Relaxed point defects in SnSc2Te4 (Pnma)

Each is one defect in a periodic cell, named by the atoms that it adds and removes. Nearby atoms may have rearranged, and its site needn't be the most stable one. Unless it was free, the lattice is the bulk crystal's, which may come from another functional.

One Te vacancy (Sc24Sn12Te47, charge +2), relaxed in r2SCAN+rVV10:
83
Lattice="0 -12.476 0 -13.3467 0 0 0 0 -15.1911" pbc="T T T"
Te -4.978 -11.436 -14.708
Te -4.993 -7.195 -14.475
Te -4.989 -3.199 -14.479
Te -1.25 -11.434 -14.053
Te -1.238 -7.279 -14.087
Te -1.236 -3.111 -14.09
Sc -7.761 -11.434 -13.94
Sc -7.854 -7.277 -13.907
Sc -7.849 -3.109 -13.909
Sc -12.59 -5.197 -13.453
Sc -12.583 -9.372 -13.433
Sc -12.581 -1.03 -13.431
Te -10.573 -11.441 -12.812
Te -10.608 -7.278 -12.793
Te -10.6 -3.12 -12.787
Sn -3.042 -9.351 -12.32
Sn -3.022 -5.193 -12.34
Sn -3.045 -1.031 -12.317
Te -7.157 -9.346 -11.961
Te -7.201 -5.191 -11.955
Te -7.149 -1.042 -11.962
Te -0.483 -9.344 -10.819
Te -0.455 -5.204 -10.823
Te -0.485 -1.057 -10.819
Sn -9.764 -9.328 -10.488
Sn -9.755 -1.063 -10.485
Sn -9.741 -5.199 -10.404
Te -3.913 -11.44 -9.991
Te -3.914 -7.274 -9.99
Te -3.911 -3.124 -9.988
Sc -5.889 -9.338 -9.323
Sc -5.912 -5.202 -9.348
Sc -5.889 -1.065 -9.321
Sc -1.107 -11.44 -8.897
Sc -1.122 -7.243 -8.88
Sc -1.118 -3.158 -8.88
Te -7.934 -11.431 -8.835
Te -7.906 -7.284 -8.694
Te -7.906 -3.113 -8.694
Te -11.661 -11.44 -8.215
Te -11.667 -7.288 -8.207
Te -11.665 -3.111 -8.211
Te -1.664 -9.349 -6.965
Te -1.688 -5.198 -6.954
Te -1.672 -1.048 -6.967
Te -5.464 -5.204 -6.471
Te -5.492 -9.464 -6.394
Te -5.491 -0.943 -6.397
Sc -12.168 -9.36 -6.302
Sc -12.215 -5.197 -6.305
Sc -12.174 -1.036 -6.301
Sc -7.588 -11.441 -6.084
Sc -7.457 -7.298 -5.832
Sc -7.458 -3.096 -5.832
Te -9.428 -5.197 -5.155
Sn -2.971 -11.411 -5.131
Te -9.411 -9.382 -5.107
Te -9.407 -1.017 -5.107
Sn -3.623 -7.227 -4.772
Sn -3.622 -3.134 -4.77
Te -12.927 -11.433 -4.36
Te -12.859 -7.282 -4.356
Te -12.861 -3.111 -4.353
Te -6.178 -7.315 -3.225
Te -6.18 -3.087 -3.227
Sn -10.314 -7.245 -2.796
Sn -10.31 -3.172 -2.797
Sn -10.378 -11.444 -2.725
Te -2.806 -9.399 -2.475
Te -2.818 -0.997 -2.482
Te -2.8 -5.194 -2.441
Sc -0.83 -7.295 -1.786
Sc -0.833 -3.092 -1.78
Sc -0.809 -11.44 -1.717
Sc -5.591 -5.201 -1.286
Sc -5.47 -1.22 -1.15
Te -12.148 -9.361 -1.106
Sc -5.468 -9.175 -1.144
Te -12.171 -5.202 -1.133
Te -12.145 -1.049 -1.105
Te -8.285 -9.375 -0.701
Te -8.282 -1.018 -0.708
Te -8.388 -5.194 -0.632

One Sc vacancy (Sc23Sn12Te48, charge -3), relaxed in r2SCAN+rVV10:
83
Lattice="0 -12.476 0 -13.3467 0 0 0 0 -15.1911" pbc="T T T"
Te -5.006 -7.295 -14.563
Te -5.004 -3.105 -14.56
Te -4.987 -11.437 -14.534
Te -1.194 -11.432 -14.093
Te -1.251 -7.284 -14.018
Te -1.246 -3.107 -14.016
Sc -7.804 -11.433 -13.916
Sc -7.801 -7.26 -13.924
Sc -7.8 -3.134 -13.927
Sc -12.531 -9.345 -13.444
Sc -12.545 -5.203 -13.441
Sc -12.526 -1.056 -13.442
Te -10.586 -7.265 -12.759
Te -10.583 -3.135 -12.76
Te -10.573 -11.435 -12.745
Sn -3.017 -9.342 -12.381
Sn -3.026 -5.186 -12.389
Sn -3.012 -1.033 -12.388
Te -7.125 -9.347 -11.962
Te -7.125 -1.04 -11.962
Te -7.181 -5.193 -11.941
Te -0.468 -9.368 -10.828
Te -0.483 -5.202 -10.824
Te -0.469 -1.03 -10.83
Sn -9.765 -5.21 -10.423
Sn -9.559 -9.501 -10.278
Sn -9.556 -0.915 -10.276
Te -3.89 -11.443 -10
Te -3.908 -7.286 -10.033
Te -3.902 -3.116 -10.028
Sc -5.879 -5.204 -9.363
Sc -5.877 -9.396 -9.344
Sc -5.878 -1.02 -9.345
Sc -1.094 -11.437 -8.855
Sc -1.109 -7.296 -8.869
Sc -1.106 -3.102 -8.872
Te -7.883 -7.273 -8.705
Te -7.885 -3.122 -8.701
Te -7.873 -11.434 -8.553
Te -11.657 -11.431 -8.168
Te -11.666 -7.281 -8.199
Te -11.664 -3.121 -8.198
Te -1.68 -9.367 -6.965
Te -1.7 -5.196 -7.009
Te -1.676 -1.028 -6.97
Te -5.45 -9.27 -6.497
Te -5.455 -5.194 -6.497
Te -5.456 -1.12 -6.495
Sc -12.232 -9.342 -6.254
Sc -12.251 -5.2 -6.307
Sc -12.227 -1.046 -6.257
Sc -7.446 -7.264 -5.818
Sc -7.446 -3.122 -5.818
Te -9.465 -9.26 -5.221
Te -9.449 -5.195 -5.202
Te -9.459 -1.122 -5.208
Sn -4.044 -11.427 -4.939
Sn -3.643 -7.365 -4.88
Sn -3.644 -3 -4.864
Te -12.681 -11.432 -4.303
Te -12.976 -7.249 -4.349
Te -12.973 -3.142 -4.349
Sn -9.682 -11.421 -3.219
Te -6.376 -11.439 -3.219
Te -6.166 -7.286 -3.238
Te -6.166 -3.117 -3.237
Sn -10.373 -7.375 -2.954
Sn -10.373 -2.999 -2.944
Te -2.774 -9.381 -2.449
Te -2.784 -5.202 -2.359
Te -2.773 -1.021 -2.433
Sc -0.749 -11.437 -1.804
Sc -0.85 -7.281 -1.699
Sc -0.848 -3.128 -1.706
Sc -5.554 -9.409 -1.301
Sc -5.548 -5.202 -1.268
Sc -5.56 -0.992 -1.3
Te -12.158 -9.336 -1.1
Te -12.204 -5.207 -1.088
Te -12.162 -1.072 -1.101
Te -8.371 -9.344 -0.609
Te -8.368 -5.199 -0.636
Te -8.38 -1.047 -0.603

One Sn vacancy (Sc24Sn11Te48, charge -2), relaxed in r2SCAN+rVV10:
83
Lattice="0 -12.476 0 -13.3467 0 0 0 0 -15.1911" pbc="T T T"
Te -5.029 -11.435 -14.583
Te -5.022 -7.287 -14.573
Te -5.019 -3.113 -14.576
Te -1.237 -11.434 -14.131
Te -1.26 -7.252 -14.039
Te -1.257 -3.135 -14.038
Sc -7.821 -11.436 -13.908
Sc -7.808 -7.254 -13.911
Sc -7.805 -3.14 -13.912
Sc -12.598 -9.352 -13.449
Sc -12.577 -5.201 -13.415
Sc -12.596 -1.045 -13.449
Te -10.616 -11.436 -12.769
Te -10.606 -7.279 -12.762
Te -10.601 -3.116 -12.772
Sn -3.057 -9.352 -12.386
Sn -3.058 -5.186 -12.358
Sn -3.05 -1.026 -12.38
Te -7.186 -9.349 -11.959
Te -7.184 -1.042 -11.961
Te -7.197 -5.194 -11.948
Te -0.516 -9.367 -10.835
Te -0.503 -5.199 -10.81
Te -0.508 -1.032 -10.832
Sn -9.745 -9.353 -10.418
Sn -9.752 -5.2 -10.376
Sn -9.744 -1.052 -10.423
Te -3.938 -11.438 -10.028
Te -3.925 -7.278 -10.024
Te -3.923 -3.117 -10.014
Sc -5.908 -9.348 -9.337
Sc -5.91 -5.204 -9.338
Sc -5.909 -1.051 -9.338
Sc -1.155 -11.439 -8.855
Sc -1.128 -7.295 -8.842
Sc -1.127 -3.103 -8.842
Te -7.912 -11.432 -8.726
Te -7.938 -7.267 -8.74
Te -7.935 -3.122 -8.738
Te -11.688 -11.439 -8.234
Te -11.67 -7.291 -8.205
Te -11.667 -3.111 -8.206
Te -1.684 -5.198 -6.972
Te -1.694 -1.021 -6.952
Te -1.702 -9.376 -6.948
Te -5.429 -9.34 -6.512
Te -5.435 -5.195 -6.517
Te -5.43 -1.058 -6.511
Sc -12.251 -9.393 -6.289
Sc -12.222 -5.197 -6.309
Sc -12.244 -1.008 -6.289
Sc -7.314 -11.43 -5.888
Sc -7.404 -7.255 -5.883
Sc -7.406 -3.139 -5.885
Te -9.396 -9.339 -5.249
Te -9.426 -5.202 -5.174
Te -9.393 -1.052 -5.246
Sn -3.541 -7.516 -4.696
Sn -3.546 -2.87 -4.708
Te -12.897 -7.275 -4.354
Te -12.898 -3.116 -4.35
Te -12.639 -11.437 -4.313
Te -6.17 -7.284 -3.254
Te -6.167 -3.122 -3.257
Te -6.344 -11.439 -3.23
Sn -9.476 -11.43 -2.948
Sn -10.373 -7.332 -2.815
Sn -10.368 -3.063 -2.825
Te -2.768 -9.382 -2.385
Te -2.769 -5.201 -2.422
Te -2.769 -1.015 -2.389
Sc -0.728 -11.44 -1.866
Sc -0.835 -7.294 -1.723
Sc -0.838 -3.105 -1.72
Sc -5.573 -9.368 -1.315
Sc -5.544 -5.203 -1.295
Sc -5.575 -1.033 -1.315
Te -12.158 -9.337 -1.092
Te -12.136 -5.203 -1.1
Te -12.157 -1.073 -1.093
Te -8.394 -9.337 -0.599
Te -8.36 -5.197 -0.641
Te -8.397 -1.061 -0.597

One interstitial Te atom (Sc24Sn12Te49, charge -2), relaxed in r2SCAN+rVV10:
85
Lattice="0 -12.476 0 -13.3467 0 0 0 0 -15.1911" pbc="T T T"
Te -4.996 -11.423 -14.588
Te -5.006 -7.281 -14.564
Te -4.924 -3.116 -14.648
Te -10.505 -3.125 -14.155
Te -1.209 -11.433 -14.123
Te -1.222 -7.281 -14.1
Te -1.306 -3.121 -14.096
Sc -7.689 -3.108 -14.035
Sc -7.804 -11.426 -13.91
Sc -7.814 -7.267 -13.907
Sc -12.597 -9.364 -13.468
Sc -12.575 -5.025 -13.369
Sc -12.581 -1.204 -13.375
Te -10.605 -11.501 -12.76
Te -10.606 -7.215 -12.754
Sn -2.871 -9.366 -12.542
Sn -3.487 -5.213 -12.267
Sn -3.597 -1.011 -12.212
Te -7.231 -9.346 -11.95
Te -7.224 -5.132 -11.968
Te -7.199 -1.079 -11.973
Te -11.752 -3.095 -11.198
Te -0.908 -0.879 -10.961
Te -0.856 -5.361 -10.942
Te -0.452 -9.363 -10.821
Sn -9.877 -9.361 -10.538
Sn -9.751 -5.273 -10.302
Sn -9.734 -0.952 -10.28
Te -3.983 -7.305 -9.997
Te -3.996 -11.41 -9.919
Te -3.906 -3.119 -9.935
Sc -5.958 -9.332 -9.352
Sc -5.921 -5.203 -9.334
Sc -5.936 -1.023 -9.321
Sc -0.752 -3.106 -9.062
Sc -1.169 -11.448 -8.863
Sc -1.164 -7.281 -8.858
Te -7.906 -11.394 -8.699
Te -7.91 -7.288 -8.685
Te -7.874 -3.116 -8.655
Te -11.712 -11.51 -8.236
Te -11.705 -7.226 -8.226
Te -11.469 -3.131 -7.841
Te -1.644 -5.108 -7.057
Te -1.687 -9.359 -6.963
Te -1.638 -1.131 -7.049
Te -5.447 -9.363 -6.505
Te -5.444 -5.185 -6.484
Te -5.452 -1.056 -6.476
Sc -12.2 -9.366 -6.374
Sc -12.253 -5.207 -6.162
Sc -12.247 -1.046 -6.166
Sc -7.477 -11.453 -5.848
Sc -7.472 -7.255 -5.847
Sc -7.491 -3.12 -5.755
Te -9.438 -9.355 -5.191
Te -9.406 -5.234 -5.114
Te -9.405 -1.008 -5.123
Sn -3.645 -11.464 -4.885
Sn -3.635 -7.265 -4.911
Sn -3.379 -3.135 -4.819
Te -12.877 -11.37 -4.366
Te -12.888 -7.356 -4.364
Te -12.871 -3.122 -4.251
Te -6.152 -11.418 -3.276
Te -6.136 -7.295 -3.282
Te -6.042 -3.123 -3.279
Sn -10.306 -11.479 -2.866
Sn -10.321 -7.245 -2.853
Te -2.828 -9.358 -2.49
Te -2.728 -5.238 -2.486
Te -2.726 -1.015 -2.483
Sn -10.276 -3.125 -1.989
Sc -0.844 -11.339 -1.785
Sc -0.846 -7.383 -1.771
Sc -0.787 -3.127 -1.736
Sc -5.456 -1.019 -1.355
Sc -5.57 -9.347 -1.294
Sc -5.457 -5.219 -1.35
Te -12.107 -9.364 -1.118
Te -12.258 -5.358 -1.106
Te -12.26 -0.898 -1.106
Te -8.23 -5.287 -0.753
Te -8.229 -0.946 -0.748
Te -8.36 -9.353 -0.624

One interstitial Te atom (Sc24Sn12Te49, charge -1, atomic moments summing to 0.6 μB), loosely relaxed in r2SCAN+rVV10:
85
Lattice="0 -12.476 0 -13.3467 0 0 0 0 -15.1911" pbc="T T T"
Te -4.985 -11.413 -14.569
Te -4.994 -7.292 -14.553
Te -4.913 -3.119 -14.639
Te -10.497 -3.125 -14.186
Te -1.204 -11.466 -14.072
Te -1.214 -7.249 -14.066
Te -1.256 -3.112 -14.055
Sc -7.667 -3.109 -14.046
Sc -7.794 -11.426 -13.918
Sc -7.801 -7.266 -13.916
Sc -12.58 -9.364 -13.427
Sc -12.507 -5.066 -13.363
Sc -12.507 -1.164 -13.366
Te -10.585 -11.469 -12.761
Te -10.591 -7.246 -12.754
Sn -2.934 -9.37 -12.509
Sn -3.181 -5.231 -12.395
Sn -3.237 -1.016 -12.341
Te -7.213 -5.139 -11.972
Te -7.187 -1.074 -11.977
Te -7.201 -9.346 -11.946
Te -11.341 -3.108 -11.417
Te -0.476 -9.365 -10.812
Te -0.694 -5.264 -10.832
Te -0.716 -0.977 -10.834
Sn -9.804 -9.376 -10.483
Sn -9.65 -5.376 -10.26
Sn -9.611 -0.892 -10.247
Te -3.954 -11.438 -9.989
Te -3.948 -7.275 -10.043
Te -3.953 -3.119 -10.005
Sc -5.866 -9.339 -9.383
Sc -5.915 -5.202 -9.36
Sc -5.914 -1.033 -9.351
Sc -1.15 -3.117 -8.862
Sc -1.172 -11.434 -8.843
Sc -1.175 -7.29 -8.85
Te -7.862 -11.371 -8.679
Te -7.866 -7.322 -8.663
Te -7.926 -3.114 -8.654
Te -11.703 -11.465 -8.214
Te -11.703 -7.265 -8.208
Te -11.72 -3.124 -8.064
Te -1.703 -9.355 -6.937
Te -1.715 -5.197 -6.944
Te -1.715 -1.043 -6.937
Te -5.474 -9.359 -6.493
Te -5.493 -5.187 -6.482
Te -5.492 -1.049 -6.477
Sc -12.226 -9.364 -6.326
Sc -12.261 -5.223 -6.234
Sc -12.262 -1.021 -6.234
Sc -7.5 -11.445 -5.805
Sc -7.5 -7.258 -5.798
Sc -7.511 -3.11 -5.773
Te -9.461 -9.354 -5.159
Te -9.459 -5.203 -5.127
Te -9.458 -1.026 -5.136
Sn -3.669 -11.438 -4.876
Sn -3.663 -7.277 -4.896
Sn -3.593 -3.125 -4.788
Te -12.887 -11.395 -4.347
Te -12.894 -7.326 -4.35
Te -12.891 -3.121 -4.296
Te -6.18 -11.424 -3.254
Te -6.169 -7.291 -3.258
Te -6.149 -3.121 -3.243
Sn -10.314 -11.469 -2.833
Sn -10.327 -7.263 -2.821
Te -2.835 -9.359 -2.483
Te -2.759 -5.218 -2.476
Sn -10.465 -3.129 -2.462
Te -2.758 -1.021 -2.473
Sc -0.868 -11.362 -1.769
Sc -0.873 -7.353 -1.773
Sc -0.84 -3.119 -1.738
Sc -5.576 -9.351 -1.282
Sc -5.489 -5.227 -1.319
Sc -5.488 -1.014 -1.32
Te -12.151 -9.359 -1.098
Te -12.269 -5.313 -1.126
Te -12.261 -0.936 -1.125
Te -8.259 -5.279 -0.738
Te -8.259 -0.948 -0.73
Te -8.374 -9.35 -0.627

One interstitial Sc atom (Sc25Sn12Te48, charge +3), relaxed in r2SCAN+rVV10:
85
Lattice="0 -12.476 0 -13.3467 0 0 0 0 -15.1911" pbc="T T T"
Te -4.914 -3.121 -14.57
Te -5.044 -11.451 -14.534
Te -5.046 -7.267 -14.533
Te -1.265 -11.405 -14.102
Te -1.276 -7.295 -14.099
Te -1.258 -3.112 -14.054
Sc -7.843 -11.385 -13.856
Sc -7.845 -7.325 -13.859
Sc -7.581 -3.118 -13.716
Sc -12.597 -9.353 -13.432
Sc -12.685 -5.248 -13.374
Sc -12.68 -0.987 -13.377
Te -10.64 -3.118 -12.798
Te -10.634 -11.443 -12.74
Te -10.633 -7.265 -12.735
Sn -3.102 -9.357 -12.352
Sn -3.125 -5.206 -12.329
Sn -3.112 -1.033 -12.328
Te -7.253 -9.353 -11.897
Te -7.196 -5.266 -11.888
Te -7.194 -0.967 -11.89
Te -0.53 -9.359 -10.836
Te -0.545 -5.201 -10.804
Te -0.537 -1.038 -10.804
Sn -9.908 -9.362 -10.453
Sn -9.726 -5.313 -10.234
Sn -9.723 -0.933 -10.236
Te -3.947 -11.428 -10.006
Te -3.949 -7.289 -10.011
Te -3.948 -3.12 -10.02
Sc -5.926 -9.362 -9.351
Sc -5.904 -5.209 -9.314
Sc -5.903 -1.033 -9.314
Sc -1.174 -11.422 -8.867
Sc -1.176 -7.293 -8.868
Sc -1.188 -3.119 -8.864
Te -7.906 -3.116 -8.688
Te -7.93 -11.435 -8.642
Te -7.93 -7.28 -8.646
Te -11.709 -3.119 -8.251
Te -11.696 -11.425 -8.235
Te -11.699 -7.292 -8.237
Te -1.734 -5.206 -6.96
Te -1.733 -1.028 -6.959
Te -1.698 -9.356 -6.933
Te -5.452 -9.357 -6.486
Te -5.431 -5.208 -6.46
Te -5.43 -1.034 -6.46
Sc -12.292 -5.198 -6.363
Sc -12.293 -1.037 -6.363
Sc -12.246 -9.355 -6.309
Sc -7.394 -3.118 -5.866
Sc -7.392 -11.419 -5.797
Sc -7.394 -7.291 -5.799
Te -9.459 -5.204 -5.315
Te -9.46 -1.03 -5.308
Te -9.445 -9.357 -5.156
Sn -3.591 -11.444 -4.771
Sn -3.586 -7.268 -4.771
Sn -3.631 -3.117 -4.769
Te -12.855 -11.446 -4.351
Te -12.895 -3.117 -4.382
Te -12.858 -7.262 -4.35
Sn -10.182 -3.122 -3.427
Te -6.184 -11.448 -3.203
Te -6.18 -7.276 -3.204
Te -6.213 -3.123 -3.216
Sn -10.281 -11.36 -2.871
Sn -10.288 -7.367 -2.86
Te -2.801 -9.356 -2.407
Te -2.748 -5.208 -2.427
Te -2.745 -1.031 -2.432
Sc -0.825 -11.375 -1.769
Sc -0.823 -7.333 -1.764
Sc -0.822 -3.118 -1.719
Sc -5.502 -5.2 -1.281
Sc -5.494 -1.043 -1.282
Sc -5.576 -9.36 -1.239
Te -12.109 -9.359 -1.127
Te -12.167 -5.226 -1.09
Te -12.166 -1.016 -1.096
Te -8.384 -9.358 -0.623
Te -8.338 -5.154 -0.551
Te -8.328 -1.086 -0.549
Sc -10.34 -3.116 -0.434

One interstitial Sc atom (Sc25Sn12Te48, charge +2, atomic moments summing to 0.6 μB), relaxed in r2SCAN+rVV10:
85
Lattice="0 -12.476 0 -13.3467 0 0 0 0 -15.1911" pbc="T T T"
Te -4.939 -3.124 -14.551
Te -5.045 -11.452 -14.538
Te -5.048 -7.267 -14.539
Te -1.274 -11.406 -14.078
Te -1.275 -7.293 -14.089
Te -1.262 -3.116 -14.067
Sc -7.84 -11.388 -13.852
Sc -7.845 -7.315 -13.86
Sc -7.635 -3.121 -13.73
Sc -12.599 -9.353 -13.439
Sc -12.674 -5.228 -13.389
Sc -12.66 -1.005 -13.409
Te -10.632 -11.439 -12.755
Te -10.637 -7.264 -12.753
Te -10.66 -3.114 -12.765
Sn -3.082 -9.364 -12.347
Sn -3.123 -5.212 -12.328
Sn -3.107 -1.026 -12.326
Te -7.244 -9.347 -11.898
Te -7.18 -5.263 -11.89
Te -7.184 -0.97 -11.89
Te -0.521 -9.357 -10.832
Te -0.545 -5.202 -10.809
Te -0.538 -1.031 -10.815
Sn -9.891 -9.363 -10.462
Sn -9.714 -5.3 -10.273
Sn -9.711 -0.932 -10.264
Te -3.952 -11.424 -9.99
Te -3.954 -7.278 -9.987
Te -3.946 -3.116 -10.009
Sc -5.926 -9.351 -9.342
Sc -5.905 -5.199 -9.308
Sc -5.903 -1.036 -9.309
Sc -1.175 -11.426 -8.874
Sc -1.174 -7.288 -8.871
Sc -1.179 -3.112 -8.874
Te -7.908 -3.114 -8.689
Te -7.93 -11.431 -8.648
Te -7.932 -7.275 -8.648
Te -11.702 -11.427 -8.236
Te -11.7 -7.293 -8.238
Te -11.71 -3.119 -8.249
Te -1.73 -5.199 -6.964
Te -1.734 -1.028 -6.962
Te -1.699 -9.354 -6.943
Te -5.448 -9.362 -6.478
Te -5.43 -5.212 -6.453
Te -5.433 -1.036 -6.455
Sc -12.291 -5.2 -6.365
Sc -12.297 -1.035 -6.364
Sc -12.252 -9.356 -6.313
Sc -7.399 -3.125 -5.869
Sc -7.394 -11.423 -5.8
Sc -7.395 -7.293 -5.805
Te -9.457 -5.207 -5.318
Te -9.459 -1.035 -5.323
Te -9.446 -9.36 -5.164
Sn -3.596 -11.44 -4.757
Sn -3.594 -7.273 -4.758
Sn -3.636 -3.124 -4.763
Te -12.864 -11.443 -4.354
Te -12.862 -7.264 -4.353
Te -12.898 -3.116 -4.387
Sn -10.192 -3.115 -3.41
Te -6.185 -11.453 -3.201
Te -6.185 -7.277 -3.202
Te -6.216 -3.127 -3.216
Sn -10.291 -11.357 -2.874
Sn -10.298 -7.36 -2.854
Te -2.791 -9.362 -2.397
Te -2.746 -5.216 -2.413
Te -2.747 -1.039 -2.425
Sc -0.821 -11.398 -1.746
Sc -0.813 -7.332 -1.75
Sc -0.801 -3.124 -1.721
Sc -5.505 -5.195 -1.276
Sc -5.497 -1.054 -1.273
Sc -5.574 -9.361 -1.242
Te -12.108 -9.37 -1.13
Te -12.156 -5.234 -1.091
Te -12.167 -1.012 -1.104
Te -8.38 -9.36 -0.619
Te -8.334 -5.165 -0.562
Te -8.329 -1.066 -0.556
Sc -10.33 -3.109 -0.414

One interstitial Sn atom (Sc24Sn13Te48, charge +4), loosely relaxed in r2SCAN+rVV10:
85
Lattice="0 -12.476 0 -13.3467 0 0 0 0 -15.1911" pbc="T T T"
Te -5.098 -3.125 -14.956
Te -4.953 -11.451 -14.548
Te -4.951 -7.275 -14.55
Te -1.197 -11.409 -14.077
Te -1.187 -7.29 -14.08
Te -1.285 -3.107 -14.142
Sc -7.952 -3.113 -14.038
Sc -7.77 -11.416 -13.94
Sc -7.763 -7.282 -13.94
Sc -12.531 -5.162 -13.457
Sc -12.527 -1.081 -13.454
Sc -12.454 -9.365 -13.321
Te -10.539 -11.513 -12.72
Te -10.535 -7.209 -12.716
Te -10.605 -3.121 -12.69
Sn -2.81 -5.403 -12.505
Sn -2.819 -0.811 -12.488
Sn -3.103 -9.345 -12.316
Sn -4.991 -3.1 -12.165
Te -7.197 -9.357 -11.967
Te -7.109 -5.135 -11.941
Te -7.131 -1.087 -11.94
Te -0.519 -9.357 -10.825
Te -0.477 -5.17 -10.819
Te -0.478 -1.07 -10.821
Sn -9.781 -9.381 -10.44
Sn -9.958 -5.237 -10.17
Sn -9.907 -1.064 -10.166
Te -3.92 -11.507 -10.084
Te -3.928 -7.227 -10.075
Te -3.999 -3.135 -9.461
Sc -5.875 -9.365 -9.411
Sc -6.003 -5.262 -9.214
Sc -5.992 -0.999 -9.197
Sc -1.154 -11.444 -8.869
Sc -1.167 -7.273 -8.873
Sc -1.101 -3.116 -8.809
Te -7.938 -11.404 -8.724
Te -7.948 -7.326 -8.73
Te -7.937 -3.124 -8.634
Te -11.666 -11.468 -8.273
Te -11.672 -7.245 -8.277
Te -11.649 -3.119 -8.24
Te -1.669 -9.359 -6.968
Te -1.674 -5.205 -6.938
Te -1.666 -1.025 -6.937
Te -5.453 -9.361 -6.567
Te -5.48 -5.219 -6.41
Te -5.471 -1.018 -6.399
Sc -12.192 -9.354 -6.347
Sc -12.206 -5.214 -6.285
Sc -12.202 -1.016 -6.283
Sc -7.493 -11.404 -5.869
Sc -7.49 -7.303 -5.875
Sc -7.467 -3.107 -5.777
Te -9.46 -9.356 -5.178
Te -9.439 -5.211 -5.146
Te -9.442 -1.022 -5.132
Sn -3.591 -11.395 -4.802
Sn -3.61 -7.302 -4.811
Sn -3.602 -3.12 -4.747
Te -12.834 -11.404 -4.372
Te -12.846 -7.306 -4.38
Te -12.859 -3.119 -4.378
Te -6.198 -11.342 -3.298
Te -6.208 -7.387 -3.295
Te -6.154 -3.132 -3.194
Sn -10.276 -11.445 -2.816
Sn -10.285 -7.272 -2.844
Sn -10.33 -3.126 -2.815
Te -2.785 -5.219 -2.46
Te -2.785 -1.02 -2.464
Te -2.767 -9.357 -2.424
Sc -0.797 -11.444 -1.818
Sc -0.803 -7.272 -1.823
Sc -0.809 -3.119 -1.812
Sc -5.59 -5.396 -1.41
Sc -5.589 -0.851 -1.404
Sc -5.535 -9.364 -1.273
Te -12.148 -5.202 -1.134
Te -12.148 -1.048 -1.131
Te -12.191 -9.361 -1.026
Te -8.397 -5.245 -0.658
Te -8.392 -0.988 -0.668
Te -8.361 -9.356 -0.625

One interstitial Sn atom (Sc24Sn13Te48, charge +2), loosely relaxed in r2SCAN+rVV10:
85
Lattice="0 -12.476 0 -13.3467 0 0 0 0 -15.1911" pbc="T T T"
Te -4.96 -11.418 -14.646
Te -4.974 -7.283 -14.588
Te -4.967 -3.146 -14.644
Te -1.262 -11.369 -14.167
Te -1.267 -3.174 -14.17
Te -1.229 -7.269 -14.128
Sc -7.786 -7.277 -13.953
Sc -7.748 -11.463 -13.946
Sc -7.753 -3.082 -13.941
Sc -12.795 -1.04 -13.67
Sc -12.593 -9.344 -13.508
Sc -12.599 -5.197 -13.493
Te -10.63 -11.456 -12.936
Te -10.635 -3.09 -12.936
Te -10.565 -7.273 -12.805
Sn -4.16 -1.044 -12.531
Sn -3.009 -9.392 -12.441
Sn -3.018 -5.162 -12.437
Te -7.124 -9.361 -12.002
Te -7.13 -5.186 -12.001
Te -7.097 -1.032 -11.944
Te -0.573 -1.041 -10.953
Te -0.461 -9.369 -10.884
Te -0.472 -5.2 -10.876
Sn -11.044 -1.031 -10.842
Sn -9.683 -9.351 -10.524
Sn -9.687 -5.231 -10.512
Te -3.937 -11.443 -10.071
Te -3.814 -7.278 -10.094
Te -3.934 -3.117 -10.068
Sc -5.785 -9.26 -9.412
Sc -5.783 -5.294 -9.414
Sc -5.903 -1.036 -9.302
Sc -1.207 -11.416 -8.941
Sc -1.063 -7.285 -8.905
Sc -1.199 -3.14 -8.942
Te -7.895 -7.279 -8.79
Te -7.762 -11.287 -8.716
Te -7.751 -3.26 -8.696
Te -11.617 -7.284 -8.251
Te -11.762 -11.358 -8.237
Te -11.757 -3.208 -8.248
Sn -9.643 -1.044 -8.206
Te -1.667 -9.348 -7.004
Te -1.674 -5.204 -7.014
Te -1.719 -1.042 -7.036
Te -5.391 -9.311 -6.528
Te -5.385 -5.247 -6.522
Te -5.427 -1.035 -6.471
Sc -12.217 -9.299 -6.302
Sc -12.218 -5.263 -6.306
Sc -12.341 -1.042 -6.291
Sc -7.437 -7.274 -5.902
Sc -7.365 -11.367 -5.833
Sc -7.357 -3.171 -5.825
Te -9.42 -9.354 -5.207
Te -9.412 -5.195 -5.213
Te -9.365 -1.033 -5.151
Sn -3.608 -7.272 -4.857
Sn -3.547 -11.423 -4.764
Sn -3.535 -3.134 -4.773
Te -12.848 -11.41 -4.393
Te -12.836 -7.275 -4.358
Te -12.841 -3.15 -4.391
Te -6.135 -11.412 -3.259
Te -6.184 -7.288 -3.29
Te -6.123 -3.154 -3.258
Sn -10.302 -11.355 -2.807
Sn -10.235 -7.29 -2.847
Sn -10.293 -3.242 -2.795
Te -2.731 -1.046 -2.472
Te -2.746 -9.356 -2.439
Te -2.751 -5.21 -2.449
Sc -0.765 -11.42 -1.79
Sc -0.789 -7.278 -1.793
Sc -0.763 -3.151 -1.793
Sc -5.519 -1.043 -1.359
Sc -5.538 -9.31 -1.338
Sc -5.542 -5.261 -1.337
Te -12.084 -9.342 -1.165
Te -12.08 -5.228 -1.154
Te -12.107 -1.051 -1.215
Te -8.342 -9.382 -0.65
Te -8.314 -1.039 -0.676
Te -8.343 -5.168 -0.645
